Relaxed crystal structures

CsTl2NbS4 (I-42m), relaxed in r2SCAN+rVV10:
{"group": "I-42m", "cell": {"a": 7.675, "c": 8.29}, "sites": [["Cs", "2a", 0, 0, 0], ["Tl", "4c", 0, 0.5, 0], ["Nb", "2b", 0, 0, 0.5], ["S", "8i", 0.1758, 0.1758, 0.3482]]}

CsTl2NbSe4 (I-42m), relaxed in r2SCAN+rVV10:
{"group": "I-42m", "cell": {"a": 7.882, "c": 8.557}, "sites": [["Cs", "2a", 0, 0, 0], ["Tl", "4c", 0, 0.5, 0], ["Nb", "2b", 0, 0, 0.5], ["Se", "8i", 0.1805, 0.1805, 0.3453]]}

Cs2InNbSe4 (I-42m), relaxed in r2SCAN+rVV10:
{"group": "I-42m", "cell": {"a": 8.528, "c": 7.733}, "sites": [["In", "2a", 0, 0, 0], ["Cs", "4c", 0, 0.5, 0], ["Nb", "2b", 0, 0, 0.5], ["Se", "8i", 0.1543, 0.1543, 0.3004]]}

Cs2TlNbSe4 (I-42m), relaxed in r2SCAN+rVV10:
{"group": "I-42m", "cell": {"a": 8.563, "c": 7.864}, "sites": [["Tl", "2a", 0, 0, 0], ["Cs", "4c", 0, 0.5, 0], ["Nb", "2b", 0, 0, 0.5], ["Se", "8i", 0.1578, 0.1578, 0.3129]]}

Rb2TlNbSe4 (I-42m), relaxed in r2SCAN+rVV10:
{"group": "I-42m", "cell": {"a": 8.206, "c": 7.856}, "sites": [["Tl", "2a", 0, 0, 0], ["Rb", "4c", 0, 0.5, 0], ["Nb", "2b", 0, 0, 0.5], ["Se", "8i", 0.1652, 0.1652, 0.3134]]}

Cs2TlNbTe4 (I-42m), relaxed in r2SCAN+rVV10:
{"group": "I-42m", "cell": {"a": 9.033, "c": 8.258}, "sites": [["Tl", "2a", 0, 0, 0], ["Cs", "4c", 0, 0.5, 0], ["Nb", "2b", 0, 0, 0.5], ["Te", "8i", 0.1615, 0.1615, 0.3032]]}

Cs2TlNbTe4 (Fddd), relaxed in r2SCAN+rVV10:
{"group": "Fddd", "origin": 1, "cell": {"a": 8.016, "b": 14.05, "c": 25.926}, "sites": [["Tl", "8a", 0, 0, 0], ["Nb", "8b", 0, 0, 0.5], ["Cs", "16g", 0, 0, 0.3183], ["Te", "32h", 0.3052, 0.1034, 0.0586]]}

Cs2TlNbTe4 (I-42d), relaxed in r2SCAN+rVV10:
{"group": "I-42d", "cell": {"a": 13.122, "c": 8.505}, "sites": [["Nb", "4a", 0, 0, 0], ["Tl", "4b", 0, 0, 0.5], ["Cs", "8d", 0.2207, 0.25, 0.125], ["Te", "16e", 0.1551, 0.9711, 0.1878]]}
